Relaxed structures from a DFT study of an adatom of H on free-standing monolayer GeSe (puckered)

They can include metastable forms and reference structures, such as a clean host or a free molecule. Learned potentials proposed many of the starting structures, and made any amorphous part.

A slab (Ge50HSe50, net moment 1 μB), relaxed in HSE06:
101
Lattice="18.9911 0 0 0 23.0254 0 0 0 19" pbc="T T F"
Ge 18.879 0.184 7.947
Se 1.814 21.552 7.875
Ge 3.843 0.068 7.988
Ge 3.801 4.622 8.037
Ge 11.354 4.581 8.039
Ge 15.139 4.64 8.047
Ge 18.969 4.633 8.027
Ge 15.184 13.746 8.047
Ge 11.403 13.751 8.047
Ge 18.98 18.288 8.009
Ge 11.391 18.38 8.032
Ge 15.195 18.381 8
Ge 7.517 22.929 8.046
Ge 11.351 22.998 8.002
Ge 15.162 23.018 7.98
Se 1.889 2.896 8.109
Se 13.264 2.871 8.139
Se 17.048 2.923 8.125
Ge 7.592 4.609 8.052
Ge 3.793 9.198 8.079
Ge 7.589 9.202 8.078
Ge 11.379 9.197 8.073
Ge 15.174 9.176 8.059
Ge 18.982 9.186 8.068
Ge 3.799 13.787 8.107
Ge 7.61 13.77 8.089
Ge 18.983 13.765 8.084
Se 17.072 16.603 8.132
Ge 7.603 18.347 8.05
Se 9.463 21.247 8.137
Se 13.267 21.277 8.1
Se 17.091 21.327 8.079
Se 9.461 2.846 8.155
Se 5.694 2.892 8.152
Se 1.894 7.463 8.177
Se 5.691 7.47 8.182
Se 9.48 7.471 8.18
Se 13.27 7.454 8.164
Se 17.082 7.452 8.163
Se 9.506 12.027 8.173
Se 13.294 12.016 8.176
Se 17.084 12.026 8.179
Se 1.899 12.05 8.199
Se 5.696 12.054 8.203
Se 1.903 16.585 8.228
Se 5.719 16.587 8.167
Se 9.508 16.632 8.177
Se 13.299 16.66 8.155
Ge 3.816 18.328 8.228
Se 5.614 21.201 8.229
Ge 1.972 20.181 9.991
Se 3.764 0.592 10.441
Se 15.177 0.559 10.439
Se 18.961 0.62 10.416
Se 15.205 19.018 10.439
Se 7.557 0.529 10.485
Se 11.371 0.533 10.459
Se 11.369 5.145 10.498
Se 3.788 5.154 10.503
Se 7.587 5.159 10.512
Se 15.161 5.166 10.509
Se 18.976 5.15 10.494
Se 11.389 9.742 10.534
Se 15.183 9.721 10.52
Se 18.981 9.741 10.529
Se 3.793 9.752 10.538
Se 7.595 9.757 10.539
Se 7.638 14.305 10.545
Se 11.421 14.34 10.501
Se 15.181 14.339 10.502
Se 18.959 14.313 10.543
Se 7.632 18.935 10.506
Se 18.897 18.921 10.467
Se 11.407 18.978 10.478
Ge 17.075 20.774 10.532
Ge 1.88 2.336 10.564
Ge 5.673 2.288 10.603
Ge 9.462 2.252 10.602
Ge 13.267 2.271 10.585
Ge 17.059 2.324 10.578
Ge 1.886 6.88 10.63
Ge 5.689 6.884 10.634
Ge 9.485 6.885 10.633
Ge 13.257 6.888 10.621
Ge 17.073 6.883 10.619
Ge 9.495 11.489 10.637
Ge 13.292 11.459 10.639
Ge 17.075 11.46 10.638
Se 3.804 14.342 10.572
Ge 5.723 16.072 10.625
Ge 9.515 16.053 10.636
Ge 13.298 16.082 10.613
Ge 17.075 16.06 10.601
Ge 9.505 20.695 10.594
Ge 13.288 20.729 10.558
Ge 1.889 11.474 10.653
Ge 5.697 11.484 10.657
Ge 1.881 16.034 10.684
Se 3.956 18.71 10.735
Ge 5.721 20.615 10.691
H 1.931 21.232 11.125

A slab (Ge50HSe50, charge +1), relaxed in rev-vdW-DF2:
101
Lattice="19.7983 0 0 0 21.4263 0 0 0 19" pbc="T T F"
Se 5.935 2.622 7.805
Se 9.9 2.587 7.804
Se 13.858 2.587 7.804
Se 17.823 2.622 7.806
Se 1.98 6.895 7.807
Se 5.943 6.872 7.808
Se 9.899 6.861 7.809
Se 13.858 6.861 7.809
Se 17.814 6.872 7.807
Se 1.98 11.138 7.8
Se 5.951 11.143 7.805
Se 9.909 11.134 7.809
Se 13.848 11.134 7.809
Se 17.806 11.143 7.805
Se 1.98 15.407 7.796
Se 5.96 15.412 7.802
Se 9.911 15.438 7.829
Se 13.846 15.437 7.829
Se 17.797 15.412 7.802
Ge 3.967 17.149 7.836
Ge 19.791 17.149 7.836
Se 1.98 19.689 7.793
Se 5.947 19.707 7.82
Se 9.889 19.745 7.831
Se 13.869 19.745 7.831
Se 17.811 19.707 7.821
Ge 3.997 21.407 7.802
Ge 19.761 21.407 7.802
Ge 7.933 0.079 7.869
Ge 11.879 0.076 7.874
Ge 15.825 0.078 7.869
Se 1.979 2.634 7.887
Ge 11.879 4.345 7.855
Ge 4.014 4.43 7.915
Ge 7.941 4.367 7.867
Ge 15.816 4.368 7.866
Ge 19.744 4.43 7.915
Ge 3.964 8.646 7.864
Ge 7.933 8.63 7.862
Ge 11.879 8.621 7.873
Ge 15.825 8.631 7.862
Ge 19.794 8.646 7.864
Ge 3.965 12.894 7.85
Ge 7.926 12.894 7.859
Ge 11.879 12.891 7.86
Ge 15.831 12.894 7.859
Ge 19.792 12.894 7.85
Ge 7.938 17.172 7.859
Ge 11.879 17.203 7.872
Ge 15.82 17.172 7.859
Ge 1.979 1.75 10.108
Ge 9.907 2.223 10.329
Ge 13.851 2.224 10.329
Ge 6.002 2.31 10.315
Ge 17.756 2.31 10.315
Ge 1.98 6.541 10.326
Ge 5.955 6.528 10.339
Ge 9.912 6.487 10.328
Ge 13.846 6.487 10.328
Ge 17.802 6.529 10.338
Ge 1.98 10.773 10.324
Ge 5.949 10.767 10.328
Ge 9.904 10.757 10.332
Ge 13.854 10.757 10.332
Ge 17.809 10.768 10.328
Ge 1.98 15.019 10.321
Ge 5.945 15.027 10.325
Ge 9.905 15.028 10.349
Ge 13.852 15.028 10.349
Ge 17.813 15.027 10.325
Ge 1.98 19.264 10.318
Ge 5.956 19.271 10.336
Ge 17.802 19.27 10.337
Ge 9.906 19.357 10.349
Ge 13.852 19.357 10.35
Se 3.977 0.407 10.381
Se 19.781 0.406 10.381
Se 7.903 0.491 10.385
Se 11.879 0.453 10.393
Se 15.855 0.491 10.384
Se 7.919 4.72 10.395
Se 11.879 4.726 10.38
Se 15.839 4.721 10.395
Se 3.991 4.795 10.405
Se 19.766 4.796 10.405
Se 3.963 9.013 10.386
Se 7.926 9.007 10.38
Se 11.879 8.991 10.396
Se 15.831 9.008 10.38
Se 19.794 9.013 10.386
Se 3.966 13.273 10.372
Se 7.932 13.279 10.383
Se 11.879 13.274 10.385
Se 15.826 13.278 10.383
Se 19.792 13.273 10.372
Se 3.968 17.534 10.362
Se 19.79 17.534 10.362
Se 7.927 17.568 10.388
Se 11.879 17.606 10.393
Se 15.83 17.568 10.388
H 1.98 2.83 11.207

A slab (Ge50HSe50, net moment 1 μB), relaxed in rev-vdW-DF2:
101
Lattice="19.7983 0 0 0 21.4263 0 0 0 19" pbc="T T F"
Se 17.818 19.668 7.067
Ge 15.929 21.361 7.343
Ge 19.708 21.362 7.342
Se 1.973 2.565 7.435
Se 5.931 2.565 7.445
Se 9.908 2.565 7.445
Se 13.866 2.565 7.436
Se 17.818 2.56 7.401
Se 1.977 19.658 7.416
Se 13.862 19.657 7.416
Ge 3.934 0.015 7.492
Ge 7.919 0.04 7.515
Ge 11.905 0.014 7.492
Ge 3.936 4.321 7.527
Ge 7.919 4.319 7.533
Ge 11.903 4.321 7.527
Ge 15.843 4.317 7.496
Ge 19.794 4.317 7.496
Se 1.987 6.877 7.489
Se 5.947 6.862 7.512
Se 9.892 6.862 7.513
Se 13.852 6.877 7.489
Se 17.818 6.879 7.479
Se 1.982 11.154 7.535
Se 5.934 11.173 7.542
Se 9.904 11.173 7.542
Se 13.857 11.154 7.535
Se 17.818 11.156 7.529
Se 5.934 15.416 7.519
Se 9.904 15.416 7.519
Se 1.935 15.47 7.531
Se 13.903 15.47 7.531
Se 17.818 15.451 7.522
Se 5.937 19.707 7.465
Se 9.901 19.707 7.465
Ge 0.001 8.635 7.575
Ge 3.964 8.631 7.583
Ge 7.919 8.628 7.598
Ge 11.875 8.631 7.583
Ge 15.838 8.635 7.575
Ge 0.005 12.922 7.596
Ge 3.95 12.937 7.609
Ge 7.919 12.939 7.618
Ge 11.889 12.937 7.609
Ge 15.834 12.922 7.596
Ge 3.925 17.186 7.559
Ge 7.919 17.169 7.558
Ge 11.913 17.186 7.559
Ge 15.925 17.291 7.6
Ge 19.712 17.291 7.6
Se 15.918 0.307 9.912
Se 19.719 0.307 9.911
Ge 1.903 2.107 9.938
Ge 13.936 2.107 9.938
Ge 17.818 2.107 9.914
Se 3.925 0.416 10.015
Se 7.919 0.443 10.034
Se 11.913 0.416 10.015
Ge 5.921 2.184 9.956
Ge 9.918 2.183 9.956
Se 15.842 4.696 10.021
Se 19.795 4.696 10.021
Ge 5.927 6.437 10.022
Ge 9.912 6.437 10.022
Ge 1.964 6.454 10.003
Ge 13.875 6.454 10.003
Ge 17.818 6.452 9.991
Ge 17.818 10.759 10.045
Ge 1.963 15.077 10.044
Ge 5.932 15.065 10.041
Ge 9.907 15.065 10.041
Ge 13.876 15.077 10.044
Ge 17.818 15.071 10.041
Ge 5.934 19.34 9.985
Ge 9.905 19.34 9.985
Ge 1.967 19.361 9.951
Ge 13.872 19.361 9.951
Se 3.942 4.683 10.052
Se 7.919 4.676 10.059
Se 11.897 4.683 10.052
Se -0.001 8.996 10.095
Se 3.96 8.997 10.101
Se 7.919 9.006 10.112
Se 11.879 8.997 10.101
Se 15.84 8.996 10.095
Ge 1.98 10.755 10.052
Ge 5.938 10.767 10.058
Ge 9.901 10.767 10.058
Ge 13.858 10.755 10.052
Se 3.943 13.312 10.124
Se 7.919 13.304 10.135
Se 11.896 13.312 10.124
Se 15.843 13.302 10.113
Se 19.794 13.302 10.113
Se 3.951 17.59 10.078
Se 7.919 17.585 10.072
Se 11.888 17.59 10.077
Se 15.869 17.613 10.131
Se 19.768 17.613 10.131
Ge 17.819 19.333 10.319
H 17.819 19.287 11.933

A slab (Ge50HSe50, charge -1), relaxed in r2SCAN+rVV10:
101
Lattice="18.8253 0 0 0 23.1651 0 0 0 19" pbc="T T F"
Se 1.728 21.883 7.827
Ge 18.625 0.337 8.09
Ge 18.748 18.338 8.1
Ge 3.877 0.043 8.197
Ge 14.919 0.072 8.163
Ge 15.045 18.445 8.204
Se 16.865 21.599 8.194
Ge 11.171 23.13 8.249
Ge 3.785 4.677 8.333
Ge 18.81 4.689 8.303
Ge 7.55 18.194 8.315
Ge 11.275 18.378 8.316
Se 13.095 21.445 8.337
Se 1.891 2.948 8.364
Se 13.092 2.991 8.425
Se 16.869 3.018 8.388
Ge 7.509 4.677 8.372
Ge 11.191 4.679 8.359
Ge 14.972 4.746 8.367
Ge 0.011 9.231 8.401
Ge 15.061 9.19 8.387
Ge 3.765 9.298 8.434
Ge 11.36 13.72 8.375
Ge 15.07 13.748 8.363
Ge 18.815 13.819 8.389
Se 16.881 16.668 8.393
Se 9.342 21.351 8.433
Ge 7.367 22.969 8.357
Se 5.648 2.948 8.459
Se 9.341 2.911 8.475
Se 1.905 7.53 8.517
Se 13.157 7.493 8.486
Se 16.968 7.476 8.485
Se 9.365 7.612 8.548
Ge 11.284 9.305 8.462
Ge 7.51 9.358 8.467
Se 9.479 12.04 8.493
Se 13.247 11.994 8.546
Se 16.96 12.056 8.516
Ge 7.545 13.947 8.532
Ge 3.754 13.957 8.494
Se 5.782 16.44 8.533
Se 13.202 16.718 8.456
Se 1.845 16.751 8.512
Se 5.648 7.589 8.557
Se 1.89 12.151 8.569
Se 5.62 12.226 8.577
Se 9.511 16.576 8.555
Se 5.5 21.235 8.611
Ge 3.645 18.61 8.701
Ge 2.017 20.323 9.719
Se 18.76 19.253 10.46
Se 3.697 0.581 10.648
Se 14.997 0.621 10.632
Se 18.787 0.617 10.577
Se 15.1 19.196 10.607
Ge 16.916 21.008 10.638
Se 11.239 0.559 10.702
Se 11.34 19.085 10.736
Se 7.459 0.52 10.771
Ge 1.852 2.327 10.801
Ge 13.101 2.316 10.85
Ge 16.897 2.335 10.818
Se 0.006 5.163 10.777
Se 3.76 5.192 10.804
Se 7.504 5.225 10.832
Se 11.233 5.237 10.82
Se 15.025 5.205 10.832
Se 11.436 14.337 10.834
Se 15.094 14.424 10.805
Se 18.771 14.423 10.826
Se 7.639 18.944 10.755
Ge 13.173 20.855 10.788
Ge 9.337 2.25 10.906
Ge 5.592 2.264 10.893
Ge 16.944 6.896 10.937
Ge 13.131 6.962 10.94
Se 15.107 9.703 10.854
Se 0.012 9.781 10.863
Se 11.327 9.759 10.916
Se 3.756 9.858 10.886
Se 7.513 9.928 10.92
Ge 13.22 16.133 10.919
Ge 16.933 16.17 10.874
Ge 9.411 20.745 10.879
H 2.235 21.308 10.887
Ge 1.875 6.904 10.957
Ge 5.625 6.939 10.988
Ge 9.372 6.976 10.986
Ge 13.222 11.433 11.012
Ge 16.943 11.475 10.976
Ge 1.863 11.556 11.01
Ge 5.627 11.643 11.019
Ge 9.428 11.653 10.958
Se 7.696 14.194 10.995
Se 3.704 14.541 10.953
Ge 9.487 15.971 11.032
Ge 1.793 16.214 10.978
Ge 5.667 16.261 10.989
Ge 5.659 20.478 11.092
Se 4.031 18.533 11.173

A slab (Ge50HSe50, charge -1), relaxed in rev-vdW-DF2:
101
Lattice="19.7983 0 0 0 21.4263 0 0 0 19" pbc="T T F"
Se 1.812 20.098 7.73
Ge 19.661 0.315 8.036
Ge 19.748 17.017 8.024
Se 17.774 19.802 7.995
Ge 3.979 0.094 8.12
Ge 15.782 0.078 8.11
Se 1.999 2.647 8.08
Se 13.793 2.62 8.126
Se 17.747 2.711 8.088
Se 17.781 15.346 8.134
Se 13.822 19.714 8.109
Ge 11.812 0.033 8.21
Se 5.96 2.627 8.168
Se 9.853 2.557 8.184
Ge 11.816 4.338 8.229
Ge 3.986 4.38 8.233
Ge 15.751 4.432 8.227
Ge 19.772 4.403 8.198
Se 2.004 6.886 8.202
Se 5.951 6.905 8.238
Se 9.872 6.907 8.237
Se 13.837 6.864 8.169
Se 17.837 6.859 8.162
Se 9.95 11.091 8.236
Se 13.899 11.068 8.229
Se 17.829 11.104 8.221
Se 13.868 15.415 8.192
Ge 15.818 17.187 8.173
Se 9.857 19.678 8.209
Ge 7.918 4.359 8.266
Ge 0.009 8.622 8.282
Ge 15.816 8.589 8.267
Ge 3.975 8.655 8.331
Ge 7.929 8.674 8.343
Ge 11.839 8.669 8.329
Se 1.992 11.14 8.272
Se 5.94 11.164 8.331
Ge 11.895 12.818 8.303
Ge 15.835 12.833 8.267
Ge 0.009 12.873 8.313
Se 9.949 15.322 8.288
Se 1.981 15.364 8.329
Ge 7.916 17.02 8.348
Ge 11.86 17.143 8.267
Ge 7.799 21.347 8.293
Ge 3.981 12.924 8.413
Ge 7.883 12.977 8.444
Se 6.037 15.243 8.405
Se 5.831 19.573 8.378
Ge 3.854 17.248 8.757
Ge 2.079 18.789 9.84
Se 19.741 17.653 10.492
Ge 17.813 19.472 10.506
Se 3.92 0.462 10.624
Se 15.823 0.465 10.631
Se 19.752 0.496 10.563
Ge 1.958 2.217 10.589
Ge 13.841 2.209 10.632
Ge 17.805 2.25 10.598
Ge 13.875 19.363 10.631
Se 11.874 0.429 10.721
Ge 5.876 2.174 10.679
Ge 9.857 2.16 10.696
Se -0.001 4.703 10.727
Se 15.803 4.729 10.745
Ge 1.973 6.457 10.71
Ge 5.941 6.47 10.744
Ge 9.897 6.473 10.745
Ge 13.799 6.503 10.685
Ge 17.792 6.453 10.678
Ge 17.815 10.7 10.738
Ge 17.802 15.03 10.67
Ge 13.894 15.051 10.712
Se 15.877 17.632 10.665
Ge 9.92 19.323 10.726
Se 7.886 0.412 10.776
Se 3.962 4.711 10.764
Se 7.916 4.718 10.787
Se 11.849 4.705 10.752
Se 11.931 8.939 10.842
Se 15.869 8.916 10.794
Se 19.794 8.961 10.807
Ge 1.967 10.742 10.781
Ge 5.949 10.748 10.835
Ge 13.871 10.662 10.754
Ge 9.862 10.827 10.756
Se 11.999 13.224 10.823
Se 19.744 13.234 10.829
Se 15.86 13.289 10.779
Ge 9.974 14.908 10.817
Se 11.916 17.59 10.765
Se 3.951 8.989 10.856
Se 7.921 9.008 10.87
Se 3.907 13.266 10.943
Ge 1.933 14.99 10.853
Ge 5.928 15.042 10.92
Se 8.023 17.498 10.857
Ge 5.992 19.134 10.93
Se 8.119 13.083 10.959
H 2.067 19.878 10.962
Se 4.292 17.161 11.27
